Relaxed structures from a DFT study of ZrCl4 adsorbed on GaN(0001), with OH on three in four of the top Ga atoms and H2O on the rest

They can include metastable forms and reference structures, such as a clean host or a free molecule. Learned potentials proposed many of the starting structures, and made any amorphous part.

A slab (Cl4Ga48H24N48O12Zr), relaxed in r2SCAN+rVV10 with the first 57 atoms held:
137
Lattice="11.0056 0 0 -5.5028 9.5311 0 0 0 33" pbc="T T F"
H 1.828 0.011 5
H -0.904 1.588 5.001
H 1.827 3.166 5.001
H 7.331 3.188 5
H 4.599 4.765 5.001
H 7.33 6.343 5
H 1.828 6.365 5.001
H -0.904 7.942 5.001
H 1.827 9.52 5.001
N 7.339 0.003 6.021
N 4.586 1.588 5.954
N 10.085 1.588 6.021
N 1.836 3.18 6.021
N 7.339 3.174 6.02
N -0.917 4.766 5.954
N 4.582 4.765 6.021
N -3.667 6.357 6.02
N 1.836 6.351 6.021
N -0.921 7.942 6.021
N 4.586 7.942 5.954
N -3.667 9.528 6.02
Ga 3.708 0.068 6.604
Ga 0.917 1.588 6.64
Ga 6.341 1.589 6.604
Ga 3.708 3.109 6.604
Ga -1.795 3.245 6.604
Ga 0.839 4.766 6.604
Ga 6.42 4.765 6.64
Ga -1.795 6.286 6.604
Ga 3.708 6.422 6.604
Ga 0.917 7.942 6.64
Ga 6.342 7.943 6.604
Ga 3.708 9.463 6.603
N 3.668 0 8.56
N 9.171 0 8.56
N 0.917 1.589 8.56
N 6.42 1.589 8.56
N -1.834 3.177 8.56
N 3.668 3.177 8.56
N 0.917 4.766 8.56
N 6.42 4.766 8.56
N -1.834 6.354 8.56
N 3.668 6.354 8.56
N -4.586 7.943 8.56
N 0.917 7.943 8.56
Ga 1.834 0 9.198
Ga 7.337 0 9.198
Ga -0.917 1.589 9.198
Ga 4.586 1.589 9.198
Ga 1.834 3.177 9.198
Ga 7.337 3.177 9.198
Ga -0.917 4.766 9.198
Ga 4.586 4.766 9.198
Ga -3.668 6.354 9.198
Ga 1.834 6.354 9.198
Ga -0.917 7.943 9.198
Ga 4.586 7.943 9.198
N 7.343 0.008 11.139
N -0.913 1.591 11.142
N 4.574 1.593 11.141
N 7.338 3.17 11.132
N -0.912 4.768 11.144
N 4.589 4.769 11.14
N 1.84 6.342 11.145
N 7.332 6.347 11.137
N -0.916 7.947 11.132
N -3.668 9.526 11.138
N 1.828 3.178 11.153
N 4.579 7.95 11.151
Ga 3.667 0.002 11.794
Ga 9.175 0.015 11.807
Ga 0.918 1.577 11.793
Ga 6.405 1.592 11.786
Ga -1.834 3.181 11.793
Ga 3.67 3.186 11.793
Ga 6.423 4.749 11.783
Ga 0.91 4.766 11.814
Ga -1.834 6.355 11.772
Ga 3.676 6.355 11.799
Ga 0.925 7.942 11.752
Ga 6.417 7.939 11.78
N 0.934 1.558 13.725
N 6.388 1.587 13.722
N -1.835 3.189 13.72
N 3.669 3.2 13.74
N 6.432 4.738 13.715
N -1.837 6.365 13.708
N 0.933 7.942 13.665
N 6.414 7.928 13.725
N -1.826 9.525 13.742
N 9.177 0.027 13.778
N 0.908 4.767 13.802
N 3.681 6.36 13.757
Ga 1.835 3.154 14.316
Ga 7.337 6.338 14.283
Ga -0.883 7.942 14.309
Ga 1.811 9.53 14.316
Ga -0.894 1.631 14.413
Ga 4.576 1.596 14.408
Ga 7.345 3.151 14.393
Ga -0.949 4.767 14.411
Ga 4.612 4.768 14.391
Ga 1.833 6.387 14.362
Ga 4.584 7.955 14.36
Ga -3.647 9.509 14.394
O 1.579 9.417 16.143
O 4.118 1.735 16.175
O -0.566 1.98 16.176
O 7.581 2.83 16.172
O 1.926 2.973 16.225
O 5.05 4.858 16.18
O -1.285 5.158 16.186
O 7.304 6.115 16.203
O 1.937 6.742 16.166
O -0.724 7.791 16.155
O 4.926 8.083 16.23
O -3.907 9.35 16.209
H 2.775 2.415 16.422
H 6.447 5.616 16.421
H -1.081 6.893 16.375
H 5.802 8.607 16.426
H 1.092 2.513 16.521
H -2.89 5.594 16.472
H 7.222 0.76 16.558
H 9.638 2.273 16.636
H 6.82 2.977 16.747
H 1.922 5.954 16.75
H 4.359 4.922 16.847
H -3.142 9.12 16.753
H 4.689 1.429 16.908
H -0.701 4.844 16.897
H 4.251 8.17 16.954
Zr 0.788 8.071 17.739
Cl 6.026 0.938 18.536
Cl 0.881 5.59 18.475
Cl 3.074 8.208 18.674
Cl -1.253 7.884 19.042

A slab (Cl4Ga48H24N48O12Zr), relaxed in r2SCAN+rVV10 with the first 57 atoms held:
137
Lattice="11.0056 0 0 -5.5028 9.5311 0 0 0 33" pbc="T T F"
H 1.828 0.011 5
H -0.904 1.588 5.001
H 1.827 3.166 5.001
H 7.331 3.188 5
H 4.599 4.765 5.001
H 7.33 6.343 5
H 1.828 6.365 5.001
H -0.904 7.942 5.001
H 1.827 9.52 5.001
N 7.339 0.003 6.021
N 4.586 1.588 5.954
N 10.085 1.588 6.021
N 1.836 3.18 6.021
N 7.339 3.174 6.02
N -0.917 4.766 5.954
N 4.582 4.765 6.021
N -3.667 6.357 6.02
N 1.836 6.351 6.021
N -0.921 7.942 6.021
N 4.586 7.942 5.954
N -3.667 9.528 6.02
Ga 3.708 0.068 6.604
Ga 0.917 1.588 6.64
Ga 6.341 1.589 6.604
Ga 3.708 3.109 6.604
Ga -1.795 3.245 6.604
Ga 0.839 4.766 6.604
Ga 6.42 4.765 6.64
Ga -1.795 6.286 6.604
Ga 3.708 6.422 6.604
Ga 0.917 7.942 6.64
Ga 6.342 7.943 6.604
Ga 3.708 9.463 6.603
N 3.668 0 8.56
N 9.171 0 8.56
N 0.917 1.589 8.56
N 6.42 1.589 8.56
N -1.834 3.177 8.56
N 3.668 3.177 8.56
N 0.917 4.766 8.56
N 6.42 4.766 8.56
N -1.834 6.354 8.56
N 3.668 6.354 8.56
N -4.586 7.943 8.56
N 0.917 7.943 8.56
Ga 1.834 0 9.198
Ga 7.337 0 9.198
Ga -0.917 1.589 9.198
Ga 4.586 1.589 9.198
Ga 1.834 3.177 9.198
Ga 7.337 3.177 9.198
Ga -0.917 4.766 9.198
Ga 4.586 4.766 9.198
Ga -3.668 6.354 9.198
Ga 1.834 6.354 9.198
Ga -0.917 7.943 9.198
Ga 4.586 7.943 9.198
N 1.832 0 11.133
N -0.918 1.608 11.141
N 4.589 1.591 11.149
N 1.842 3.17 11.148
N 7.337 3.18 11.139
N -0.916 4.764 11.145
N 4.57 4.766 11.143
N -3.663 6.347 11.129
N 1.825 6.356 11.149
N -0.914 7.947 11.144
N 4.588 7.945 11.137
N 1.837 9.514 11.136
Ga 3.663 0.001 11.789
Ga 9.178 0.013 11.772
Ga 0.914 1.582 11.792
Ga 6.434 1.575 11.768
Ga -1.84 3.192 11.813
Ga 3.672 3.172 11.807
Ga 0.915 4.757 11.794
Ga 6.407 4.77 11.767
Ga -1.828 6.353 11.79
Ga 3.661 6.365 11.783
Ga -4.577 7.934 11.773
Ga 0.912 7.941 11.816
N 3.659 0.011 13.729
N 9.194 0.021 13.699
N 0.914 1.576 13.723
N 6.454 1.554 13.699
N 0.922 4.738 13.734
N 6.387 4.772 13.69
N -1.826 6.352 13.723
N 3.665 6.381 13.736
N -4.569 7.921 13.706
N 3.689 3.167 13.798
N 9.137 3.203 13.783
N 0.906 7.936 13.777
Ga 4.635 1.556 14.341
Ga 1.834 3.15 14.347
Ga 7.28 3.172 14.319
Ga 4.612 7.968 14.292
Ga -0.922 1.604 14.386
Ga -0.916 4.778 14.432
Ga 4.591 4.796 14.359
Ga -3.655 6.335 14.355
Ga 1.824 6.34 14.375
Ga -0.946 7.942 14.387
Ga -3.674 9.519 14.382
Ga 1.87 9.511 14.398
O 6.713 3.33 16.11
O 7.154 5.913 16.123
O 5.016 1.281 16.157
O -0.6 1.821 16.175
O 1.623 2.99 16.245
O 4.147 4.923 16.208
O -0.698 5.136 16.212
O 2.019 6.145 16.205
O -1.205 8.225 16.187
O 4.711 8.227 16.198
O -3.915 9.375 16.193
O 2.394 9.472 16.153
H 4.705 0.374 16.423
H 0.753 2.458 16.424
H 6.944 4.278 16.353
H 3.222 5.459 16.363
H 5.575 8.703 16.424
H 3.9 8.774 16.437
H 1.237 5.684 16.561
H -3.131 9.008 16.627
H 9.668 1.856 16.81
H -1.019 4.46 16.82
H -3.294 6.363 16.766
H -0.823 7.555 16.767
H 2.331 2.732 16.895
H 1.764 9.244 16.856
H 4.774 5.044 16.959
Zr 5.944 2.296 17.833
Cl 3.535 2.331 18.524
Cl 8.326 2.374 18.513
Cl 6.02 0.036 18.747
Cl 5.848 4.58 18.75

A slab (Cl4Ga48H24N48O12Zr), relaxed in r2SCAN+rVV10 with the first 57 atoms held:
137
Lattice="11.0056 0 0 -5.5028 9.5311 0 0 0 33" pbc="T T F"
H 1.828 0.011 5
H -0.904 1.588 5.001
H 1.827 3.166 5.001
H 7.331 3.188 5
H 4.599 4.765 5.001
H 7.33 6.343 5
H 1.828 6.365 5.001
H -0.904 7.942 5.001
H 1.827 9.52 5.001
N 7.339 0.003 6.021
N 4.586 1.588 5.954
N 10.085 1.588 6.021
N 1.836 3.18 6.021
N 7.339 3.174 6.02
N -0.917 4.766 5.954
N 4.582 4.765 6.021
N -3.667 6.357 6.02
N 1.836 6.351 6.021
N -0.921 7.942 6.021
N 4.586 7.942 5.954
N -3.667 9.528 6.02
Ga 3.708 0.068 6.604
Ga 0.917 1.588 6.64
Ga 6.341 1.589 6.604
Ga 3.708 3.109 6.604
Ga -1.795 3.245 6.604
Ga 0.839 4.766 6.604
Ga 6.42 4.765 6.64
Ga -1.795 6.286 6.604
Ga 3.708 6.422 6.604
Ga 0.917 7.942 6.64
Ga 6.342 7.943 6.604
Ga 3.708 9.463 6.603
N 3.668 0 8.56
N 9.171 0 8.56
N 0.917 1.589 8.56
N 6.42 1.589 8.56
N -1.834 3.177 8.56
N 3.668 3.177 8.56
N 0.917 4.766 8.56
N 6.42 4.766 8.56
N -1.834 6.354 8.56
N 3.668 6.354 8.56
N -4.586 7.943 8.56
N 0.917 7.943 8.56
Ga 1.834 0 9.198
Ga 7.337 0 9.198
Ga -0.917 1.589 9.198
Ga 4.586 1.589 9.198
Ga 1.834 3.177 9.198
Ga 7.337 3.177 9.198
Ga -0.917 4.766 9.198
Ga 4.586 4.766 9.198
Ga -3.668 6.354 9.198
Ga 1.834 6.354 9.198
Ga -0.917 7.943 9.198
Ga 4.586 7.943 9.198
N 4.578 1.583 11.138
N 1.824 3.166 11.148
N 7.343 3.175 11.14
N -0.919 4.772 11.145
N 4.588 4.769 11.129
N -3.662 6.349 11.138
N 1.833 6.352 11.128
N -0.916 7.941 11.143
N 4.591 7.954 11.135
N 1.833 9.527 11.137
N 1.83 0.006 11.155
N -0.912 1.595 11.155
Ga 9.17 0.004 11.787
Ga 0.911 1.585 11.826
Ga 6.412 1.587 11.77
Ga -1.826 3.189 11.803
Ga 3.667 3.179 11.767
Ga 0.915 4.769 11.787
Ga 6.422 4.764 11.773
Ga -1.831 6.357 11.815
Ga 3.668 6.367 11.761
Ga -4.581 7.933 11.787
Ga 0.919 7.934 11.788
Ga -1.833 9.523 11.801
N 9.161 0.006 13.735
N 6.405 1.582 13.709
N 3.67 3.191 13.7
N 0.919 4.771 13.721
N 6.413 4.75 13.71
N 3.68 6.374 13.686
N 0.932 7.924 13.719
N 6.43 7.922 13.722
N 0.904 1.584 13.822
N -1.833 3.193 13.757
N -1.834 6.359 13.764
N -1.83 9.521 13.751
Ga 1.839 3.208 14.34
Ga 7.321 3.164 14.322
Ga 4.582 4.781 14.281
Ga 1.818 9.518 14.32
Ga 4.584 1.594 14.366
Ga 10.049 1.591 14.408
Ga -0.903 4.777 14.435
Ga 1.857 6.347 14.374
Ga 7.337 6.327 14.384
Ga -0.897 7.936 14.42
Ga 4.587 7.946 14.353
Ga -3.654 9.499 14.363
O 4.165 1.783 16.128
O 7.169 0.148 16.176
O 9.701 1.559 16.244
O 7.243 3.067 16.182
O 2.232 3.295 16.183
O -0.523 4.987 16.202
O 4.522 5.042 16.192
O 7.147 5.894 16.173
O 2.253 6.272 16.169
O 4.911 7.971 16.165
O -0.619 8.104 16.217
O -3.861 9.109 16.218
H 3.108 2.718 16.31
H -4.794 8.646 16.329
H 3.649 5.558 16.37
H 7.263 3.982 16.531
H 5.305 5.577 16.466
H 0.917 9.092 16.461
H -0.576 7.234 16.638
H 1.546 5.823 16.656
H -0.491 1.574 16.846
H -3.455 6.505 16.8
H 4.225 8.27 16.784
H 1.643 0.317 16.913
H 4.73 1.529 16.877
H 1.609 2.89 16.877
H -1.068 4.534 16.862
Zr 7.99 1.558 17.63
Cl 0.96 1.652 18.125
Cl 5.859 1.444 18.732
Cl 8.841 3.504 18.754
Cl 3.493 9.277 18.814

A slab (Cl4Ga48H24N48O12Zr), relaxed in r2SCAN+rVV10 with the first 57 atoms held:
137
Lattice="11.0056 0 0 -5.5028 9.5311 0 0 0 33" pbc="T T F"
H 1.828 0.011 5
H -0.904 1.588 5.001
H 1.827 3.166 5.001
H 7.331 3.188 5
H 4.599 4.765 5.001
H 7.33 6.343 5
H 1.828 6.365 5.001
H -0.904 7.942 5.001
H 1.827 9.52 5.001
N 7.339 0.003 6.021
N 4.586 1.588 5.954
N 10.085 1.588 6.021
N 1.836 3.18 6.021
N 7.339 3.174 6.02
N -0.917 4.766 5.954
N 4.582 4.765 6.021
N -3.667 6.357 6.02
N 1.836 6.351 6.021
N -0.921 7.942 6.021
N 4.586 7.942 5.954
N -3.667 9.528 6.02
Ga 3.708 0.068 6.604
Ga 0.917 1.588 6.64
Ga 6.341 1.589 6.604
Ga 3.708 3.109 6.604
Ga -1.795 3.245 6.604
Ga 0.839 4.766 6.604
Ga 6.42 4.765 6.64
Ga -1.795 6.286 6.604
Ga 3.708 6.422 6.604
Ga 0.917 7.942 6.64
Ga 6.342 7.943 6.604
Ga 3.708 9.463 6.603
N 3.668 0 8.56
N 9.171 0 8.56
N 0.917 1.589 8.56
N 6.42 1.589 8.56
N -1.834 3.177 8.56
N 3.668 3.177 8.56
N 0.917 4.766 8.56
N 6.42 4.766 8.56
N -1.834 6.354 8.56
N 3.668 6.354 8.56
N -4.586 7.943 8.56
N 0.917 7.943 8.56
Ga 1.834 0 9.198
Ga 7.337 0 9.198
Ga -0.917 1.589 9.198
Ga 4.586 1.589 9.198
Ga 1.834 3.177 9.198
Ga 7.337 3.177 9.198
Ga -0.917 4.766 9.198
Ga 4.586 4.766 9.198
Ga -3.668 6.354 9.198
Ga 1.834 6.354 9.198
Ga -0.917 7.943 9.198
Ga 4.586 7.943 9.198
N 1.837 0.005 11.138
N -0.911 1.584 11.134
N 4.58 1.593 11.141
N 1.833 3.182 11.149
N 7.337 3.18 11.133
N -0.908 4.765 11.149
N 4.584 4.771 11.143
N -3.669 6.354 11.134
N -0.922 7.94 11.144
N 4.588 7.937 11.14
N 1.829 9.525 11.134
N 1.831 6.351 11.154
Ga 3.667 0.005 11.789
Ga 0.923 1.59 11.793
Ga 6.416 1.59 11.764
Ga -1.83 3.173 11.771
Ga 3.669 3.184 11.8
Ga 0.919 4.763 11.827
Ga 6.419 4.771 11.782
Ga -1.841 6.345 11.789
Ga 3.668 6.359 11.807
Ga -4.581 7.947 11.79
Ga 0.91 7.94 11.784
Ga 3.67 9.524 11.768
N 3.677 0.011 13.741
N 0.912 1.588 13.726
N 6.418 1.59 13.702
N 3.676 3.185 13.748
N 9.169 3.162 13.709
N 6.429 4.767 13.711
N -1.842 6.339 13.736
N -4.574 7.949 13.72
N 0.899 7.953 13.73
N 3.66 9.526 13.704
N 0.923 4.764 13.802
N 3.667 6.365 13.763
Ga 7.336 0.013 14.31
Ga 10.082 1.586 14.307
Ga 7.328 3.177 14.31
Ga -0.938 7.938 14.328
Ga 1.831 0.003 14.401
Ga 4.601 1.597 14.357
Ga 1.84 3.152 14.415
Ga -0.934 4.746 14.397
Ga 4.605 4.77 14.379
Ga 1.836 6.381 14.393
Ga 7.329 6.357 14.388
Ga 4.603 7.957 14.377
O 1.858 0.248 16.206
O 7.302 0.161 16.178
O 10.221 1.287 16.18
O 4.871 1.668 16.227
O 2.024 2.96 16.238
O 7.404 3.027 16.172
O -1.276 4.396 16.165
O 4.752 4.801 16.207
O 6.973 6.365 16.189
O 1.806 6.643 16.229
O 4.623 8.314 16.189
H 10.204 0.256 16.357
H 1.808 2.032 16.482
H 8.201 3.543 16.454
H 5.593 5.24 16.459
H 0.933 6.944 16.531
H 4.14 2.186 16.608
Cl -1.084 7.78 16.552
H 5.379 7.873 16.606
H 2.041 8.85 16.599
H -2.967 9.252 16.646
H -3.245 6.383 16.743
H -0.877 4.961 16.832
H 9.75 1.773 16.892
H 3.73 4.853 17.199
H 2.342 5.64 17.225
H 2.372 4.032 17.283
Zr 6.575 1.645 17.643
O 2.801 4.859 17.703
Cl 8.712 2.204 18.687
Cl 5.194 3.047 18.965
Cl 0.819 9.219 18.986

A slab (Ga48H24N48O12), relaxed in r2SCAN+rVV10 with the first 57 atoms held:
132
Lattice="11.0056 0 0 -5.5028 9.5311 0 0 0 29" pbc="T T F"
H 1.828 0.011 5
H -0.904 1.588 5.001
H 1.827 3.166 5.001
H 7.331 3.188 5
H 4.599 4.765 5.001
H 7.33 6.343 5
H 1.828 6.365 5.001
H -0.904 7.942 5.001
H 1.827 9.52 5.001
N 7.339 0.003 6.021
N 4.586 1.588 5.954
N 10.085 1.588 6.021
N 1.836 3.18 6.021
N 7.339 3.174 6.02
N -0.917 4.766 5.954
N 4.582 4.765 6.021
N -3.667 6.357 6.02
N 1.836 6.351 6.021
N -0.921 7.942 6.021
N 4.586 7.942 5.954
N -3.667 9.528 6.02
Ga 3.708 0.068 6.604
Ga 0.917 1.588 6.64
Ga 6.341 1.589 6.604
Ga 3.708 3.109 6.604
Ga -1.795 3.245 6.604
Ga 0.839 4.766 6.604
Ga 6.42 4.765 6.64
Ga -1.795 6.286 6.604
Ga 3.708 6.422 6.604
Ga 0.917 7.942 6.64
Ga 6.342 7.943 6.604
Ga 3.708 9.463 6.603
N 3.668 0 8.56
N 9.171 0 8.56
N 0.917 1.589 8.56
N 6.42 1.589 8.56
N -1.834 3.177 8.56
N 3.668 3.177 8.56
N 0.917 4.766 8.56
N 6.42 4.766 8.56
N -1.834 6.354 8.56
N 3.668 6.354 8.56
N -4.586 7.943 8.56
N 0.917 7.943 8.56
Ga 1.834 0 9.198
Ga 7.337 0 9.198
Ga -0.917 1.589 9.198
Ga 4.586 1.589 9.198
Ga 1.834 3.177 9.198
Ga 7.337 3.177 9.198
Ga -0.917 4.766 9.198
Ga 4.586 4.766 9.198
Ga -3.668 6.354 9.198
Ga 1.834 6.354 9.198
Ga -0.917 7.943 9.198
Ga 4.586 7.943 9.198
N -0.915 1.591 11.131
N 4.593 1.599 11.149
N 1.835 3.18 11.146
N 7.336 3.16 11.138
N -0.914 4.769 11.139
N 4.583 4.778 11.142
N 7.338 6.343 11.13
N -0.91 7.948 11.137
N 4.575 7.943 11.143
N -3.668 9.527 11.133
N 1.829 9.527 11.148
N 1.834 6.356 11.156
Ga 3.675 0.007 11.773
Ga 9.168 0.009 11.794
Ga 0.914 1.584 11.765
Ga 6.423 1.577 11.827
Ga -1.833 3.18 11.786
Ga 3.676 3.189 11.788
Ga 6.421 4.745 11.771
Ga 0.911 4.77 11.8
Ga -1.829 6.36 11.77
Ga 3.665 6.361 11.821
Ga 0.917 7.944 11.817
Ga 6.411 7.932 11.755
N 3.666 0.017 13.711
N 9.179 0.026 13.725
N 0.929 1.572 13.705
N -1.822 3.183 13.714
N 3.673 3.208 13.739
N 6.43 4.737 13.694
N -1.837 6.366 13.71
N 6.421 7.921 13.694
N 6.415 1.568 13.792
N 0.907 4.758 13.765
N 3.669 6.372 13.789
N 0.899 7.934 13.76
Ga 7.334 6.33 14.248
Ga 1.837 3.168 14.287
Ga -3.665 9.513 14.269
Ga -0.909 1.603 14.367
Ga 4.573 1.603 14.386
Ga 7.358 3.157 14.406
Ga -0.938 4.771 14.381
Ga 4.614 4.782 14.391
Ga 1.824 6.36 14.424
Ga -0.936 7.959 14.373
Ga 4.592 7.981 14.387
Ga 1.852 9.508 14.446
O -0.501 1.759 16.159
O 4.209 1.818 16.19
O 1.839 2.914 16.214
O 7.478 3.139 16.219
O -1.244 4.941 16.202
O 4.885 4.901 16.217
O 7.219 6.163 16.195
O 1.579 6.387 16.246
O -1.276 8.203 16.177
O 4.971 8.174 16.183
O -3.731 9.285 16.191
O 2.143 9.293 16.23
H 0.995 2.402 16.427
H 2.675 2.385 16.424
H 6.371 5.625 16.385
H -2.937 8.741 16.441
H -4.632 8.806 16.372
H 8.309 3.558 16.485
H -2.987 5.671 16.492
H 1.797 8.43 16.509
H 5.011 4.015 16.588
H 4.228 8.644 16.595
H 4.524 1.072 16.715
H 9.732 1.823 16.731
H -0.419 5.116 16.674
H 2.313 5.979 16.721
H -0.865 7.525 16.724

A slab (Ga48H24N48O12), relaxed in r2SCAN+rVV10 with the first 57 atoms held:
132
Lattice="11.0056 0 0 -5.5028 9.5311 0 0 0 29" pbc="T T F"
H 1.828 0.011 5
H -0.904 1.588 5.001
H 1.827 3.166 5.001
H 7.331 3.188 5
H 4.599 4.765 5.001
H 7.33 6.343 5
H 1.828 6.365 5.001
H -0.904 7.942 5.001
H 1.827 9.52 5.001
N 7.339 0.003 6.021
N 4.586 1.588 5.954
N 10.085 1.588 6.021
N 1.836 3.18 6.021
N 7.339 3.174 6.02
N -0.917 4.766 5.954
N 4.582 4.765 6.021
N -3.667 6.357 6.02
N 1.836 6.351 6.021
N -0.921 7.942 6.021
N 4.586 7.942 5.954
N -3.667 9.528 6.02
Ga 3.708 0.068 6.604
Ga 0.917 1.588 6.64
Ga 6.341 1.589 6.604
Ga 3.708 3.109 6.604
Ga -1.795 3.245 6.604
Ga 0.839 4.766 6.604
Ga 6.42 4.765 6.64
Ga -1.795 6.286 6.604
Ga 3.708 6.422 6.604
Ga 0.917 7.942 6.64
Ga 6.342 7.943 6.604
Ga 3.708 9.463 6.603
N 3.668 0 8.56
N 9.171 0 8.56
N 0.917 1.589 8.56
N 6.42 1.589 8.56
N -1.834 3.177 8.56
N 3.668 3.177 8.56
N 0.917 4.766 8.56
N 6.42 4.766 8.56
N -1.834 6.354 8.56
N 3.668 6.354 8.56
N -4.586 7.943 8.56
N 0.917 7.943 8.56
Ga 1.834 0 9.198
Ga 7.337 0 9.198
Ga -0.917 1.589 9.198
Ga 4.586 1.589 9.198
Ga 1.834 3.177 9.198
Ga 7.337 3.177 9.198
Ga -0.917 4.766 9.198
Ga 4.586 4.766 9.198
Ga -3.668 6.354 9.198
Ga 1.834 6.354 9.198
Ga -0.917 7.943 9.198
Ga 4.586 7.943 9.198
N 1.837 0.003 11.144
N -0.919 1.593 11.141
N 4.592 1.594 11.144
N 1.832 3.166 11.144
N 7.341 3.174 11.142
N -0.91 4.776 11.143
N 4.59 4.773 11.143
N 1.835 6.349 11.142
N 7.334 6.347 11.14
N -0.92 7.944 11.141
N 4.591 7.951 11.133
N 1.818 9.518 11.135
Ga 3.676 0.005 11.794
Ga 0.911 1.58 11.791
Ga 6.427 1.582 11.798
Ga -1.828 3.195 11.787
Ga 3.672 3.18 11.775
Ga 0.921 4.758 11.796
Ga 6.426 4.758 11.79
Ga -1.838 6.359 11.799
Ga 3.671 6.374 11.779
Ga -4.583 7.941 11.787
Ga 0.908 7.928 11.804
Ga 3.651 9.529 11.765
N 3.681 0.022 13.735
N 9.138 0.005 13.689
N 6.441 1.577 13.74
N -1.818 3.208 13.73
N 3.676 3.196 13.726
N 0.936 4.733 13.745
N 6.423 4.744 13.741
N -1.852 6.361 13.737
N 3.687 6.396 13.721
N -4.576 7.941 13.726
N 0.903 7.897 13.744
N 0.895 1.574 13.755
Ga 10.046 1.589 14.281
Ga 1.847 3.151 14.334
Ga 4.589 4.793 14.284
Ga 4.619 1.597 14.372
Ga 7.353 3.162 14.388
Ga -0.908 4.794 14.414
Ga 1.851 6.33 14.379
Ga 7.33 6.344 14.376
Ga -0.929 7.941 14.396
Ga 4.598 7.994 14.368
Ga -3.653 9.515 14.37
Ga 1.813 9.497 14.398
O 1.788 0.109 16.216
O 9.771 1.509 16.199
O 4.502 1.8 16.199
O 2.142 2.739 16.224
O 7.508 2.966 16.215
O -0.755 4.908 16.223
O 4.552 5.057 16.215
O 2.183 6.108 16.186
O 7.013 6.149 16.19
O -1.165 7.866 16.219
O 4.575 8.387 16.176
O 1.642 9.432 16.209
H 9.731 0.527 16.41
H 1.807 1.803 16.391
H 8.895 1.963 16.41
H 3.145 2.576 16.367
H 3.684 5.552 16.414
H 5.361 5.57 16.479
H -0.973 5.814 16.494
H 5.473 8.348 16.534
H 5.358 1.987 16.61
H 7.724 3.819 16.62
H 1.442 5.651 16.613
H -0.486 8.409 16.646
H 2.107 8.668 16.576
H -2.876 9.301 16.568
H -3.43 6.704 16.742
